Relaxed surfaces of ScLuVFe3 (P63mc)

Miller indices refer to the conventional cell with roughly a = 5.2 Å, c = 16.5 Å. A slab's termination, or an adsorbate's site, needn't be the most stable one. Unless it was free, the lattice is the bulk crystal's, which may come from another functional.

A (10-10) slab (36 Fe, 12 Lu, 12 Sc and 12 V atoms, net moment 39.3 μB), relaxed in r2SCAN:
72
Lattice="5.1681 0 0 0 16.476 0 0 0 28.6671" pbc="T T F"
Sc 0 1.535 7.754
Lu 0 6.952 7.791
Fe 2.584 0.212 7.896
Fe 1.212 4.241 8.577
Fe 3.956 4.241 8.577
Lu 2.584 10.572 8.899
Sc 2.584 13.895 8.96
V 2.584 2.197 9.125
V 2.584 6.287 9.174
Fe 0 12.293 9.166
Fe 1.288 0.047 9.87
Fe 3.88 0.047 9.87
Fe 1.278 8.171 10.042
Fe 3.89 8.171 10.042
V 0 14.415 10.398
V 0 10.21 10.462
Lu 0 2.621 10.685
Fe 2.584 4.14 10.74
Sc 0 5.673 10.697
Fe 1.363 12.303 11.208
Fe 3.805 12.303 11.208
Sc 2.584 9.751 12.02
Lu 2.584 14.918 11.974
Fe 0 -0.002 12.071
Sc 2.584 1.541 12.14
Lu 2.584 6.663 12.23
Fe 0 8.168 12.198
Fe 1.328 4.09 12.935
Fe 3.84 4.09 12.935
Fe 2.584 12.317 13.421
Sc 0 13.846 13.442
Lu 0 10.805 13.494
V 0 2.044 13.654
V 0 6.107 13.715
Fe 1.293 16.442 14.278
Fe 3.875 16.442 14.278
Fe 1.291 8.204 14.389
Fe 3.877 8.204 14.389
V 2.584 10.282 15.013
V 2.584 14.345 14.952
Lu 2.584 2.566 15.173
Fe 0 4.079 15.247
Sc 2.584 5.608 15.226
Fe 1.256 12.328 15.732
Fe 3.912 12.328 15.732
Lu 0 14.901 16.437
Sc 0 9.779 16.527
Fe 2.584 16.406 16.469
Sc 0 1.513 16.647
Fe 2.584 8.236 16.596
Lu 0 6.68 16.693
Fe 1.221 4.065 17.459
Fe 3.947 4.065 17.459
Fe 0 12.378 17.927
Lu 2.584 10.859 17.982
Sc 2.584 13.911 17.971
V 2.584 1.972 18.206
V 2.584 6.177 18.269
Fe 1.306 16.409 18.625
Fe 3.862 16.409 18.625
Fe 1.296 8.285 18.797
Fe 3.872 8.285 18.797
Fe 2.584 4.055 19.501
V 0 10.435 19.542
V 0 14.525 19.493
Sc 0 5.657 19.707
Lu 0 2.334 19.768
Fe 1.372 12.479 20.09
Fe 3.796 12.479 20.09
Fe 0 8.45 20.771
Sc 2.584 9.773 20.913
Lu 2.584 15.19 20.876

A (10-10) slab (36 Fe, 12 Lu, 12 Sc and 12 V atoms, net moment 38.3 μB), relaxed in r2SCAN with the first 24 atoms held:
72
Lattice="5.1681 0 0 0 16.476 0 0 0 27.945" pbc="T T F"
Fe 0 -0.001 12.1
Sc 2.584 1.542 12.098
Lu 2.584 6.707 12.098
Fe 0 8.237 12.096
Sc 2.584 9.78 12.098
Lu 2.584 14.945 12.098
Fe 1.33 4.116 12.822
Fe 3.838 4.116 12.822
Fe 2.584 12.354 13.546
V 0 2.064 13.59
V 0 6.166 13.59
Lu 0 10.836 13.59
Sc 0 13.885 13.59
Fe 1.29 -0.001 14.335
Fe 3.878 -0.001 14.335
Fe 1.294 8.237 14.337
Fe 3.874 8.237 14.337
Lu 2.584 2.598 15.082
Fe 0 4.116 15.125
Sc 2.584 5.647 15.082
V 2.584 10.302 15.082
V 2.584 14.404 15.082
Fe 1.254 12.354 15.849
Fe 3.914 12.354 15.849
Lu 0 6.552 7.46
Sc 0 1.621 7.587
Sc 0 9.679 7.644
Lu 0 14.895 7.559
Fe 2.584 8.245 7.814
Fe 2.584 16.448 7.801
Fe 1.233 4.107 8.488
Fe 3.935 4.107 8.488
V 2.584 2.062 9.07
V 2.584 6.148 9.075
Lu 2.584 10.862 9.06
Sc 2.584 13.942 9.137
Fe 0 12.392 9.191
Fe 1.267 8.242 9.841
Fe 3.901 8.242 9.841
Fe 1.264 16.461 9.841
Fe 3.904 16.461 9.841
Lu 0 2.581 10.611
Sc 0 5.656 10.581
V 0 10.314 10.594
V 0 14.403 10.592
Fe 2.584 4.11 10.662
Fe 1.354 12.351 11.377
Fe 3.814 12.351 11.377
Fe 2.584 8.261 16.548
Fe 2.584 16.458 16.544
Sc 0 1.564 16.593
Lu 0 6.696 16.567
Sc 0 9.801 16.58
Lu 0 14.927 16.577
Fe 1.218 4.119 17.356
Fe 3.95 4.119 17.356
V 2.584 2.066 18.114
V 2.584 6.195 18.113
Lu 2.584 10.808 18.147
Fe 0 12.36 18.052
Sc 2.584 13.957 18.157
Fe 1.261 0.049 18.668
Fe 3.907 0.049 18.668
Fe 1.247 8.216 18.687
Fe 3.921 8.216 18.687
Fe 2.584 4.154 19.405
Sc 0 5.751 19.621
Lu 0 2.514 19.719
V 0 10.201 19.67
V 0 14.588 19.667
Fe 1.272 12.433 20.104
Fe 3.896 12.433 20.104

A (0001) slab (24 Fe, 8 Lu, 8 Sc and 8 V atoms, net moment 22.8 μB), relaxed in r2SCAN with the first 22 atoms held:
48
Lattice="5.1681 0 0 0 8.9514 0 0 0 31.716" pbc="T T F"
Lu 0 0 12.263
Lu 2.584 4.476 12.263
Fe 2.584 0.002 13.793
Fe 1.294 2.237 13.793
Fe 3.874 2.237 13.793
Fe 0 4.478 13.793
Fe 1.29 6.713 13.793
Fe 3.878 6.713 13.793
Sc 0 0 15.336
Sc 2.584 4.476 15.336
V 2.584 1.492 15.858
V 0 5.968 15.858
Lu 0 2.984 16.392
Lu 2.584 7.46 16.392
Fe 1.254 0.724 17.91
Fe 3.914 0.724 17.91
Fe 2.584 3.027 17.91
Fe 1.33 5.2 17.91
Fe 3.838 5.2 17.91
Fe 0 7.503 17.91
Sc 0 2.984 19.441
Sc 2.584 7.46 19.441
V 2.584 7.487 7.859
Lu 2.584 1.726 8.13
Lu 0 5.649 8.109
Fe 2.584 5.854 9.607
Fe 1.237 8.244 9.63
Fe 3.931 8.244 9.63
Fe 0 1.448 9.666
Fe 1.337 3.721 9.75
Fe 3.831 3.721 9.75
Sc 2.584 1.487 11.171
Sc 0 5.963 11.17
V 0 2.979 11.729
V 2.584 7.46 11.709
V 0 5.97 19.923
V 2.584 1.491 19.952
Lu 0 0.004 20.497
Lu 2.584 4.474 20.496
Fe 1.291 6.735 21.981
Fe 3.877 6.735 21.981
Fe 2.584 8.925 22.045
Fe 1.309 2.22 22.073
Fe 3.859 2.22 22.073
Fe 0 4.515 22.069
Sc 2.584 4.686 23.491
Sc 0 8.79 23.475
V 0 2.981 23.91

A (10-11) slab (36 Fe, 12 Lu, 12 Sc and 12 V atoms, net moment 39.6 μB), relaxed in r2SCAN with the first 26 atoms held:
72
Lattice="5.1681 0 0 2.584 17.0731 0 0 0 27.9209" pbc="T T F"
Sc 2.584 3.494 11.663
Fe 2.584 10.369 11.939
Sc 2.584 16.215 12.026
Sc 5.168 11.835 12.382
V 2.584 7.986 12.883
Fe 1.254 1.436 13.4
Fe 3.914 1.436 13.4
Lu 5.168 4.126 13.38
V 5.168 16.327 13.603
Fe 2.584 5.603 13.779
Fe 3.878 14.139 13.78
Fe 6.458 14.139 13.78
V 2.584 11.945 13.958
Sc 5.168 7.092 14.186
Fe 3.914 9.766 14.162
Fe 6.422 9.766 14.162
V 2.584 3.213 14.678
Lu 2.584 16.452 15.182
Lu 5.168 12.076 15.54
Fe 2.584 0.832 15.622
Fe 1.29 5.016 15.942
Fe 3.878 5.016 15.942
Lu 2.584 7.719 15.902
Fe 2.584 13.552 15.943
Sc 5.168 2.321 15.982
Fe 5.168 9.196 16.258
Sc 2.584 0.226 7.809
Fe 5.168 11.613 7.88
Sc 2.584 12.885 8.082
V 5.168 9.233 8.562
Lu 2.584 5.227 8.866
V 5.168 0.35 9.213
Fe 1.358 2.517 9.212
Fe 3.81 2.517 9.212
Fe 3.891 15.324 9.512
Fe 6.446 15.324 9.512
Fe 5.168 6.802 9.581
V 5.168 13.207 9.574
Sc 2.584 8.284 9.817
Fe 3.822 10.953 9.852
Fe 6.514 10.953 9.852
V 5.168 4.395 10.292
Lu 2.584 0.527 10.872
Lu 2.584 13.252 11.199
Fe 5.168 2.003 11.302
Fe 1.32 6.19 11.585
Fe 3.848 6.19 11.585
Lu 5.168 8.892 11.569
Fe 5.168 14.732 11.653
Sc 5.168 15.045 16.4
Sc 2.584 10.662 16.741
V 5.168 6.852 17.223
Lu 2.584 2.968 17.699
Fe 1.361 0.26 17.767
Fe 3.807 0.26 17.767
V 2.584 15.121 18.006
Fe 5.168 4.504 18.092
Fe 3.865 12.937 18.083
Fe 6.471 12.937 18.083
V 5.168 10.648 18.324
Fe 1.335 8.555 18.399
Fe 3.833 8.555 18.399
Sc 2.584 5.943 18.518
V 5.168 2.071 19.027
Lu 5.168 15.193 19.666
Fe 2.584 16.853 19.772
Lu 2.584 10.809 19.926
Fe 5.168 12.247 19.965
Fe 1.274 3.965 20.078
Fe 3.894 3.965 20.078
Lu 5.168 6.761 20.25
Sc 2.584 1.22 20.341

A (10-12) slab (36 Fe, 12 Lu, 12 Sc and 12 V atoms, net moment 39 μB), relaxed in r2SCAN with the first 26 atoms held:
72
Lattice="5.1681 0 0 0 18.7507 0 0 0 26.6688" pbc="T T F"
Fe 2.584 8.028 11.183
V 2.584 5.491 11.553
Lu 0 15.336 11.808
Fe 2.584 2.966 11.876
Fe 0 12.339 11.88
Sc 0 9.352 11.952
V 2.584 0.432 12.2
Sc 0 4.32 12.614
Sc 2.584 13.696 12.614
Fe 2.584 16.649 12.571
Fe 1.254 6.928 13.207
Fe 3.914 6.928 13.207
Sc 0 18.015 13.263
V 2.584 9.096 13.511
Fe 1.29 1.896 13.845
Fe 3.878 1.896 13.845
Fe 1.29 11.272 13.843
Fe 3.878 11.272 13.843
V 0 13.442 14.175
Lu 2.584 4.536 14.429
Fe 1.33 15.612 14.48
Fe 3.838 15.612 14.48
Fe 0 5.891 15.116
Lu 0 8.859 15.08
Lu 2.584 18.234 15.08
V 0 3.355 15.486
V 0 8.127 7.774
Lu 2.584 17.524 7.806
Fe 0 5.317 8.135
Sc 2.584 11.242 8.052
Fe 2.584 14.499 8.197
V 0 2.781 8.266
Sc 2.584 6.438 8.579
Sc 0 15.732 8.662
Fe 0 0.015 8.753
Sc 2.584 1.485 9.323
Fe 1.386 9.086 9.359
Fe 3.782 9.086 9.359
V 0 11.214 9.46
Fe 1.304 4.074 9.906
Fe 3.864 4.074 9.906
Fe 1.291 13.344 9.91
Fe 3.877 13.344 9.91
V 2.584 15.583 10.216
Lu 0 6.7 10.466
Fe 1.281 17.748 10.515
Fe 3.887 17.748 10.515
Lu 0 1.636 11.128
Lu 2.584 11.012 11.154
Fe 0 0.87 15.817
Fe 2.584 10.2 15.83
Lu 2.584 13.174 15.754
Sc 2.584 7.198 15.903
V 0 17.035 16.133
Fe 0 14.532 16.511
Sc 2.584 2.154 16.607
Sc 0 11.517 16.654
Fe 1.291 4.791 17.149
Fe 3.877 4.791 17.149
Sc 2.584 15.877 17.203
V 0 6.909 17.47
Fe 1.344 9.037 17.688
Fe 3.824 9.037 17.688
Fe 1.265 18.509 17.673
Fe 3.903 18.509 17.673
V 2.584 11.22 18.201
Fe 1.292 13.574 18.297
Fe 3.876 13.574 18.297
Lu 0 2.423 18.522
Fe 2.584 3.722 18.762
Lu 2.584 6.623 19.049
Lu 0 16.12 19.056

A (10-13) slab (36 Fe, 12 Lu, 12 Sc and 12 V atoms, net moment 39.3 μB), relaxed in r2SCAN with the first 28 atoms held:
72
Lattice="5.1681 0 0 2.584 21.2543 0 0 0 26.1013" pbc="T T F"
Sc 2.584 4.754 11.089
Sc 2.584 9.821 11.37
Fe 3.838 18.333 11.542
Fe 6.498 18.333 11.542
Fe 1.294 2.144 11.85
Fe 3.874 2.144 11.85
Fe 2.584 12.77 11.851
Fe 1.33 7.207 12.154
Fe 3.838 7.207 12.154
Lu 2.584 15.728 12.335
Lu 2.584 20.799 12.618
Sc 5.168 13.967 12.824
Lu 5.168 4.63 12.913
V 5.168 9.281 12.854
Fe 5.168 16.878 13.328
V 5.168 19.437 13.432
Fe 2.584 0.732 13.583
Fe 3.874 11.358 13.583
Fe 6.462 11.358 13.583
V 2.584 3.274 13.732
Fe 2.584 5.834 13.838
V 2.584 13.43 14.311
Sc 2.584 18.092 14.261
Lu 2.584 8.758 14.352
Sc 5.168 1.927 14.559
Sc 5.168 6.994 14.839
Fe 3.914 15.505 15.012
Fe 6.422 15.505 15.012
Sc 5.168 7.854 7.689
Sc 5.168 12.606 7.962
Fe 1.279 5.036 8.559
Fe 3.889 5.036 8.559
Fe 5.168 15.612 8.645
Fe 1.237 10.095 8.8
Fe 3.931 10.095 8.8
Lu 5.168 18.658 8.814
Lu 2.584 2.438 8.977
V 2.584 12.184 9.322
Sc 2.584 16.716 9.314
Lu 2.584 7.519 9.413
V 5.168 1.014 9.943
Fe 2.584 19.649 9.977
Fe 5.168 3.504 10.104
Fe 3.876 14.158 10.13
Fe 6.46 14.158 10.13
V 5.168 6.141 10.265
Fe 5.168 8.672 10.379
V 5.168 16.288 10.831
Lu 5.168 11.608 10.903
Sc 5.168 20.958 10.857
Fe 5.168 9.919 15.313
Fe 3.888 20.601 15.271
Fe 6.448 20.601 15.271
Fe 1.253 4.378 15.594
Fe 3.915 4.378 15.594
Lu 5.168 12.846 15.772
V 2.584 6.355 16.343
Lu 5.168 18.137 16.262
Sc 2.584 11.072 16.389
Lu 2.584 1.907 16.548
Fe 2.584 13.959 16.802
Fe 2.584 19.076 16.785
Fe 1.245 8.424 16.929
Fe 3.923 8.424 16.929
V 2.584 16.491 16.874
Fe 5.168 2.961 17.044
V 5.168 0.255 17.098
Lu 5.168 5.835 17.835
V 5.168 10.425 17.813
Sc 5.168 15.136 17.794
Fe 3.95 12.685 18.333
Fe 6.387 12.685 18.333
